Relaxed structures from a DFT study of Ru(C2H5)Cp(CO) adsorbed on Ru(10-11)

They can include metastable forms and reference structures, such as a clean host or a free molecule. Learned potentials proposed many of the starting structures, and made any amorphous part.

A slab (C8H10ORu97), relaxed in rev-vdW-DF2 with the first 48 atoms held:
116
Lattice="12.7002 0 0 -2.2867 12.4927 0 0 0 25" pbc="T T F"
Ru -0.196 1.928 6
Ru 6.154 1.928 6
Ru 1.54 4.01 6
Ru 7.89 4.01 6
Ru 3.275 6.092 6
Ru 9.625 6.092 6
Ru -1.339 8.174 6
Ru 5.011 8.174 6
Ru 0.396 10.256 6
Ru 6.746 10.256 6
Ru 2.132 12.338 6
Ru 8.482 12.338 6
Ru 2.401 1.528 6.343
Ru 8.751 1.528 6.343
Ru 4.136 3.61 6.343
Ru 10.486 3.61 6.343
Ru -0.478 5.692 6.343
Ru 5.872 5.692 6.343
Ru 1.257 7.774 6.343
Ru 7.607 7.774 6.343
Ru 2.993 9.856 6.343
Ru 9.343 9.856 6.343
Ru -1.622 11.938 6.343
Ru 4.728 11.938 6.343
Ru 4.419 1.61 8.058
Ru 10.769 1.61 8.058
Ru -0.196 3.692 8.058
Ru 6.154 3.692 8.058
Ru 1.54 5.774 8.058
Ru 7.89 5.774 8.058
Ru 3.275 7.856 8.058
Ru 9.625 7.856 8.058
Ru -1.339 9.939 8.058
Ru 5.011 9.939 8.058
Ru 0.396 12.021 8.058
Ru 6.746 12.021 8.058
Ru 0.665 1.21 8.401
Ru 7.015 1.21 8.401
Ru 2.401 3.292 8.401
Ru 8.751 3.292 8.401
Ru 4.136 5.374 8.401
Ru 10.486 5.374 8.401
Ru -0.478 7.456 8.401
Ru 5.872 7.456 8.401
Ru 1.257 9.539 8.401
Ru 7.607 9.539 8.401
Ru 2.993 11.621 8.401
Ru 9.343 11.621 8.401
Ru 2.682 1.297 10.132
Ru 4.419 3.387 10.147
Ru -0.201 5.462 10.15
Ru 6.15 5.46 10.147
Ru 1.536 7.541 10.149
Ru 7.877 7.549 10.146
Ru 3.27 9.622 10.148
Ru 9.617 9.628 10.147
Ru 4.994 11.717 10.137
Ru 9.038 1.303 10.151
Ru 10.769 3.374 10.165
Ru -1.351 11.72 10.179
Ru 5.269 0.887 10.474
Ru 11.613 0.898 10.513
Ru 0.661 2.974 10.48
Ru 7.019 2.97 10.476
Ru 2.393 5.064 10.483
Ru 8.75 5.056 10.472
Ru 4.129 7.141 10.479
Ru 10.492 7.158 10.471
Ru -0.487 9.243 10.486
Ru 5.865 9.231 10.473
Ru 1.238 11.307 10.482
Ru 7.598 11.323 10.495
Ru 7.281 0.962 12.137
Ru 2.732 3.042 12.119
Ru 9.034 3.033 12.14
Ru 4.452 5.122 12.14
Ru 10.766 5.189 12.13
Ru -0.169 7.219 12.133
Ru 6.175 7.201 12.139
Ru 1.587 9.263 12.139
Ru 7.906 9.276 12.143
Ru 3.275 11.363 12.142
Ru 0.979 0.973 12.175
Ru 9.682 11.377 12.223
Ru 3.576 0.598 12.406
Ru 5.278 2.667 12.422
Ru 7.022 4.738 12.427
Ru 2.401 6.824 12.425
Ru 8.735 6.826 12.422
Ru 10.469 8.849 12.42
Ru 4.135 8.908 12.423
Ru 5.813 10.949 12.397
Ru 9.851 0.517 12.533
Ru 0.707 4.772 12.463
Ru -0.385 10.932 12.484
Ru 11.634 2.729 12.57
C -1.916 11.822 13.947
H 6.837 12.162 14.011
Ru 11.831 0.811 14.25
C 0.083 3.527 14.261
H 0.592 4.567 14.372
O -1.025 11.215 14.575
C 11.388 3.438 14.699
H 10.702 4.291 14.715
C 7.675 12.444 14.821
H 1.823 2.177 14.862
H 8.308 10.351 14.898
C 0.756 2.382 14.952
H 9.397 0.661 15.442
C 7.882 11.122 15.56
C 11.309 2.384 15.72
C -0.077 1.888 15.992
H 6.927 10.741 15.966
H 10.445 2.246 16.366
H 8.573 11.254 16.407
H 0.225 1.254 16.825

A slab (C8H10ORu97), relaxed in rev-vdW-DF2 with the first 48 atoms held:
116
Lattice="12.7002 0 0 -2.2867 12.4927 0 0 0 25" pbc="T T F"
Ru -0.196 1.928 6
Ru 6.154 1.928 6
Ru 1.54 4.01 6
Ru 7.89 4.01 6
Ru 3.275 6.092 6
Ru 9.625 6.092 6
Ru -1.339 8.174 6
Ru 5.011 8.174 6
Ru 0.396 10.256 6
Ru 6.746 10.256 6
Ru 2.132 12.338 6
Ru 8.482 12.338 6
Ru 2.401 1.528 6.343
Ru 8.751 1.528 6.343
Ru 4.136 3.61 6.343
Ru 10.486 3.61 6.343
Ru -0.478 5.692 6.343
Ru 5.872 5.692 6.343
Ru 1.257 7.774 6.343
Ru 7.607 7.774 6.343
Ru 2.993 9.856 6.343
Ru 9.343 9.856 6.343
Ru -1.622 11.938 6.343
Ru 4.728 11.938 6.343
Ru 4.419 1.61 8.058
Ru 10.769 1.61 8.058
Ru -0.196 3.692 8.058
Ru 6.154 3.692 8.058
Ru 1.54 5.774 8.058
Ru 7.89 5.774 8.058
Ru 3.275 7.856 8.058
Ru 9.625 7.856 8.058
Ru -1.339 9.939 8.058
Ru 5.011 9.939 8.058
Ru 0.396 12.021 8.058
Ru 6.746 12.021 8.058
Ru 0.665 1.21 8.401
Ru 7.015 1.21 8.401
Ru 2.401 3.292 8.401
Ru 8.751 3.292 8.401
Ru 4.136 5.374 8.401
Ru 10.486 5.374 8.401
Ru -0.478 7.456 8.401
Ru 5.872 7.456 8.401
Ru 1.257 9.539 8.401
Ru 7.607 9.539 8.401
Ru 2.993 11.621 8.401
Ru 9.343 11.621 8.401
Ru -0.212 5.474 10.141
Ru 1.54 7.548 10.149
Ru 7.888 7.546 10.135
Ru 3.263 9.626 10.136
Ru 9.622 9.629 10.147
Ru -1.345 11.703 10.149
Ru 5.003 11.71 10.141
Ru 2.671 1.3 10.156
Ru 9.032 1.294 10.15
Ru 4.407 3.388 10.156
Ru 10.758 3.377 10.151
Ru 6.138 5.479 10.183
Ru 5.273 0.913 10.479
Ru 11.626 0.894 10.478
Ru 0.657 2.987 10.477
Ru 7.007 2.991 10.489
Ru 2.389 5.077 10.502
Ru 8.726 5.061 10.487
Ru 10.477 7.136 10.479
Ru 4.115 7.151 10.511
Ru -0.477 9.215 10.48
Ru 5.862 9.21 10.488
Ru 1.252 11.306 10.477
Ru 7.603 11.305 10.475
Ru 0.964 0.951 12.142
Ru 7.322 0.953 12.139
Ru 2.696 3.02 12.145
Ru 9.073 3.018 12.143
Ru 10.771 5.121 12.143
Ru -0.195 7.205 12.139
Ru 1.558 9.286 12.14
Ru 7.919 9.3 12.133
Ru 3.303 11.375 12.133
Ru 9.654 11.367 12.141
Ru 4.474 5.119 12.215
Ru 6.178 7.231 12.192
Ru 3.533 0.562 12.425
Ru 9.893 0.569 12.43
Ru 5.263 2.589 12.42
Ru 11.622 2.658 12.424
Ru 0.61 4.709 12.398
Ru 8.77 6.849 12.413
Ru 10.475 8.91 12.425
Ru -0.475 10.98 12.428
Ru 5.878 11.012 12.405
Ru 7.103 4.696 12.485
Ru 4.157 8.966 12.455
Ru 2.403 6.79 12.555
C 5.464 5.385 13.964
H 1.564 6.107 13.989
Ru 4.428 7.053 14.378
H 2.99 3.994 14.581
O 6.323 4.717 14.573
C 2.518 6.128 14.757
H 4.809 10.082 14.809
H 7.047 8.533 14.904
C 2.537 4.701 15.299
C 4.904 9.108 15.291
C 6.091 8.307 15.371
H 1.518 4.341 15.527
H 2.045 6.794 15.496
C 3.885 8.456 16.045
H 3.129 4.642 16.227
C 5.804 7.182 16.201
H 2.868 8.818 16.169
H 6.494 6.373 16.428
C 4.45 7.265 16.62
H 3.938 6.557 17.265

A slab (C8H10ORu97), relaxed in rev-vdW-DF2 with the first 48 atoms held:
116
Lattice="12.7002 0 0 -2.2867 12.4927 0 0 0 25" pbc="T T F"
Ru -0.196 1.928 6
Ru 6.154 1.928 6
Ru 1.54 4.01 6
Ru 7.89 4.01 6
Ru 3.275 6.092 6
Ru 9.625 6.092 6
Ru -1.339 8.174 6
Ru 5.011 8.174 6
Ru 0.396 10.256 6
Ru 6.746 10.256 6
Ru 2.132 12.338 6
Ru 8.482 12.338 6
Ru 2.401 1.528 6.343
Ru 8.751 1.528 6.343
Ru 4.136 3.61 6.343
Ru 10.486 3.61 6.343
Ru -0.478 5.692 6.343
Ru 5.872 5.692 6.343
Ru 1.257 7.774 6.343
Ru 7.607 7.774 6.343
Ru 2.993 9.856 6.343
Ru 9.343 9.856 6.343
Ru -1.622 11.938 6.343
Ru 4.728 11.938 6.343
Ru 4.419 1.61 8.058
Ru 10.769 1.61 8.058
Ru -0.196 3.692 8.058
Ru 6.154 3.692 8.058
Ru 1.54 5.774 8.058
Ru 7.89 5.774 8.058
Ru 3.275 7.856 8.058
Ru 9.625 7.856 8.058
Ru -1.339 9.939 8.058
Ru 5.011 9.939 8.058
Ru 0.396 12.021 8.058
Ru 6.746 12.021 8.058
Ru 0.665 1.21 8.401
Ru 7.015 1.21 8.401
Ru 2.401 3.292 8.401
Ru 8.751 3.292 8.401
Ru 4.136 5.374 8.401
Ru 10.486 5.374 8.401
Ru -0.478 7.456 8.401
Ru 5.872 7.456 8.401
Ru 1.257 9.539 8.401
Ru 7.607 9.539 8.401
Ru 2.993 11.621 8.401
Ru 9.343 11.621 8.401
Ru 9.023 1.3 10.147
Ru 4.415 3.381 10.15
Ru 10.754 3.384 10.145
Ru 6.146 5.46 10.148
Ru 7.881 7.541 10.133
Ru 4.994 11.718 10.142
Ru 2.676 1.303 10.154
Ru -0.199 5.466 10.151
Ru 1.534 7.543 10.153
Ru 3.265 9.63 10.153
Ru 9.609 9.626 10.159
Ru -1.337 11.711 10.16
Ru 5.274 0.892 10.483
Ru 11.615 0.892 10.494
Ru 0.651 2.982 10.481
Ru 7.016 2.978 10.479
Ru 2.396 5.063 10.48
Ru 8.751 5.07 10.474
Ru 4.129 7.145 10.476
Ru 10.479 7.159 10.478
Ru -0.492 9.236 10.486
Ru 5.874 9.24 10.492
Ru 1.233 11.31 10.504
Ru 7.578 11.324 10.487
Ru 0.987 0.974 12.132
Ru 7.307 0.954 12.138
Ru 2.707 3.052 12.145
Ru 9.05 3.068 12.132
Ru 4.444 5.122 12.142
Ru 10.787 5.135 12.142
Ru -0.165 7.2 12.143
Ru 6.167 7.196 12.131
Ru 3.3 11.356 12.148
Ru 1.564 9.282 12.151
Ru 7.895 9.297 12.168
Ru 9.653 11.362 12.172
Ru 3.555 0.601 12.427
Ru 5.281 2.66 12.425
Ru 11.648 2.698 12.406
Ru 7.008 4.748 12.426
Ru 0.663 4.751 12.426
Ru 2.4 6.827 12.428
Ru 8.74 6.816 12.41
Ru 10.489 8.834 12.427
Ru 4.118 8.897 12.42
Ru 9.915 0.575 12.54
Ru -0.43 10.992 12.487
Ru 5.847 10.963 12.472
H 9.627 1.591 13.934
C 10.017 11.205 14.101
Ru 8.024 11.054 14.399
H 7.063 8.165 14.628
C 10.05 0.7 14.734
O -1.643 11.12 14.732
H 12.135 1.368 14.858
C 7.291 9.054 15.216
H 9.134 0.757 15.34
C 11.196 1.419 15.437
H 5.285 10.07 15.385
H 10.955 2.484 15.6
H 9.481 8.818 15.649
C 6.346 10.053 15.626
C 8.562 9.386 15.774
H 11.397 0.972 16.424
C 7.04 10.984 16.449
C 8.41 10.591 16.54
H 6.597 11.854 16.926
H 9.195 11.093 17.1

A slab (C8H10ORu97), relaxed in rev-vdW-DF2 with the first 48 atoms held:
116
Lattice="12.7002 0 0 -2.2867 12.4927 0 0 0 25" pbc="T T F"
Ru -0.196 1.928 6
Ru 6.154 1.928 6
Ru 1.54 4.01 6
Ru 7.89 4.01 6
Ru 3.275 6.092 6
Ru 9.625 6.092 6
Ru -1.339 8.174 6
Ru 5.011 8.174 6
Ru 0.396 10.256 6
Ru 6.746 10.256 6
Ru 2.132 12.338 6
Ru 8.482 12.338 6
Ru 2.401 1.528 6.343
Ru 8.751 1.528 6.343
Ru 4.136 3.61 6.343
Ru 10.486 3.61 6.343
Ru -0.478 5.692 6.343
Ru 5.872 5.692 6.343
Ru 1.257 7.774 6.343
Ru 7.607 7.774 6.343
Ru 2.993 9.856 6.343
Ru 9.343 9.856 6.343
Ru -1.622 11.938 6.343
Ru 4.728 11.938 6.343
Ru 4.419 1.61 8.058
Ru 10.769 1.61 8.058
Ru -0.196 3.692 8.058
Ru 6.154 3.692 8.058
Ru 1.54 5.774 8.058
Ru 7.89 5.774 8.058
Ru 3.275 7.856 8.058
Ru 9.625 7.856 8.058
Ru -1.339 9.939 8.058
Ru 5.011 9.939 8.058
Ru 0.396 12.021 8.058
Ru 6.746 12.021 8.058
Ru 0.665 1.21 8.401
Ru 7.015 1.21 8.401
Ru 2.401 3.292 8.401
Ru 8.751 3.292 8.401
Ru 4.136 5.374 8.401
Ru 10.486 5.374 8.401
Ru -0.478 7.456 8.401
Ru 5.872 7.456 8.401
Ru 1.257 9.539 8.401
Ru 7.607 9.539 8.401
Ru 2.993 11.621 8.401
Ru 9.343 11.621 8.401
Ru 2.672 1.302 10.146
Ru 9.021 1.306 10.136
Ru 10.758 3.383 10.127
Ru -0.208 5.466 10.142
Ru 6.148 5.459 10.149
Ru 7.875 7.54 10.148
Ru 5.005 11.709 10.149
Ru 4.409 3.383 10.152
Ru 1.538 7.544 10.154
Ru 3.272 9.624 10.153
Ru 9.625 9.635 10.155
Ru -1.365 11.711 10.175
Ru 5.259 0.893 10.477
Ru 11.618 0.878 10.523
Ru 0.642 2.977 10.484
Ru 7.004 2.977 10.475
Ru 2.391 5.058 10.481
Ru 8.743 5.063 10.469
Ru 4.133 7.143 10.481
Ru 10.485 7.153 10.473
Ru -0.49 9.244 10.481
Ru 5.863 9.224 10.475
Ru 1.231 11.309 10.487
Ru 7.619 11.325 10.507
Ru 7.313 0.961 12.14
Ru 2.707 3.051 12.142
Ru 9.038 3.061 12.126
Ru 4.44 5.123 12.143
Ru 10.788 5.134 12.127
Ru -0.169 7.201 12.138
Ru 6.172 7.193 12.141
Ru 7.885 9.248 12.114
Ru 1.583 9.264 12.141
Ru 3.295 11.367 12.14
Ru 1.002 0.966 12.232
Ru 9.585 11.377 12.321
Ru 3.608 0.608 12.416
Ru 5.278 2.671 12.424
Ru 11.627 2.708 12.449
Ru 7.009 4.739 12.428
Ru 0.661 4.758 12.412
Ru 2.396 6.818 12.432
Ru 8.742 6.808 12.421
Ru 10.485 8.835 12.419
Ru 4.136 8.906 12.432
Ru 5.845 10.988 12.416
Ru 9.832 0.589 12.462
Ru -0.409 10.908 12.478
H 9.219 10.286 13.751
C -1.312 12.37 13.928
Ru 11.892 0.74 14.331
C 9.038 11.162 14.589
H 6.846 11.34 14.589
O -0.554 11.629 14.585
H 10.83 3.579 14.78
H 7.462 9.743 15.112
C 7.658 10.829 15.149
H 0.771 3.14 15.214
C 11.265 2.713 15.28
H 9.829 10.796 15.268
C -0.044 2.505 15.553
H 9.448 1.519 15.877
C 10.529 1.636 15.883
H 7.559 11.145 16.2
C 0.079 1.326 16.352
C 11.478 0.801 16.559
H 1.009 0.888 16.705
H 8.962 12.399 17.13

A slab (C8H10ORu97), relaxed in rev-vdW-DF2 with the first 48 atoms held:
116
Lattice="12.7002 0 0 -2.2867 12.4927 0 0 0 25" pbc="T T F"
Ru -0.196 1.928 6
Ru 6.154 1.928 6
Ru 1.54 4.01 6
Ru 7.89 4.01 6
Ru 3.275 6.092 6
Ru 9.625 6.092 6
Ru -1.339 8.174 6
Ru 5.011 8.174 6
Ru 0.396 10.256 6
Ru 6.746 10.256 6
Ru 2.132 12.338 6
Ru 8.482 12.338 6
Ru 2.401 1.528 6.343
Ru 8.751 1.528 6.343
Ru 4.136 3.61 6.343
Ru 10.486 3.61 6.343
Ru -0.478 5.692 6.343
Ru 5.872 5.692 6.343
Ru 1.257 7.774 6.343
Ru 7.607 7.774 6.343
Ru 2.993 9.856 6.343
Ru 9.343 9.856 6.343
Ru -1.622 11.938 6.343
Ru 4.728 11.938 6.343
Ru 4.419 1.61 8.058
Ru 10.769 1.61 8.058
Ru -0.196 3.692 8.058
Ru 6.154 3.692 8.058
Ru 1.54 5.774 8.058
Ru 7.89 5.774 8.058
Ru 3.275 7.856 8.058
Ru 9.625 7.856 8.058
Ru -1.339 9.939 8.058
Ru 5.011 9.939 8.058
Ru 0.396 12.021 8.058
Ru 6.746 12.021 8.058
Ru 0.665 1.21 8.401
Ru 7.015 1.21 8.401
Ru 2.401 3.292 8.401
Ru 8.751 3.292 8.401
Ru 4.136 5.374 8.401
Ru 10.486 5.374 8.401
Ru -0.478 7.456 8.401
Ru 5.872 7.456 8.401
Ru 1.257 9.539 8.401
Ru 7.607 9.539 8.401
Ru 2.993 11.621 8.401
Ru 9.343 11.621 8.401
Ru 2.669 1.302 10.148
Ru 9.025 1.303 10.149
Ru -0.198 5.46 10.14
Ru 6.144 5.461 10.149
Ru 3.268 9.631 10.131
Ru 9.624 9.62 10.147
Ru -1.347 11.698 10.149
Ru 5.003 11.715 10.144
Ru 4.41 3.378 10.15
Ru 10.762 3.379 10.154
Ru 1.531 7.546 10.17
Ru 7.88 7.547 10.173
Ru 5.271 0.902 10.475
Ru 11.63 0.887 10.487
Ru 0.661 2.98 10.481
Ru 7.013 2.986 10.48
Ru 2.389 5.077 10.484
Ru 8.738 5.067 10.485
Ru 4.116 7.144 10.484
Ru 10.482 7.142 10.475
Ru -0.49 9.229 10.49
Ru 5.876 9.22 10.485
Ru 1.243 11.313 10.463
Ru 7.61 11.286 10.491
Ru 0.971 0.966 12.147
Ru 7.313 0.974 12.143
Ru 2.699 3.044 12.143
Ru 9.06 3.045 12.146
Ru 4.441 5.099 12.14
Ru 10.803 5.118 12.133
Ru 6.126 7.189 12.13
Ru 3.284 11.381 12.132
Ru 9.665 11.389 12.148
Ru -0.194 7.204 12.187
Ru 1.593 9.309 12.227
Ru 7.866 9.287 12.229
Ru 3.539 0.597 12.416
Ru 9.877 0.584 12.418
Ru 5.263 2.656 12.426
Ru 11.62 2.664 12.429
Ru 0.647 4.712 12.418
Ru 6.98 4.706 12.416
Ru 4.176 8.951 12.408
Ru 5.839 11.027 12.405
Ru 8.719 6.741 12.521
Ru 2.463 6.751 12.49
Ru 10.47 8.808 12.463
Ru -0.415 11.051 12.476
C 1.39 8.157 13.933
Ru -0.273 9.166 14.075
C 7.579 8.827 14.383
C 8.748 9.659 14.378
C 8.014 7.421 14.523
C 9.944 8.803 14.513
O 2.117 7.394 14.59
C 9.449 7.408 14.572
H 6.6 9.168 14.723
H 8.742 10.714 14.66
H 10.053 6.599 14.983
H 7.379 6.662 14.981
H 10.693 9.126 15.283
H -0.11 11.705 15.988
C 0.222 9.546 16.085
H 1.317 9.603 16.159
H -1.534 10.803 16.542
C -0.433 10.834 16.576
H -0.104 8.659 16.66
H -0.153 11.025 17.628
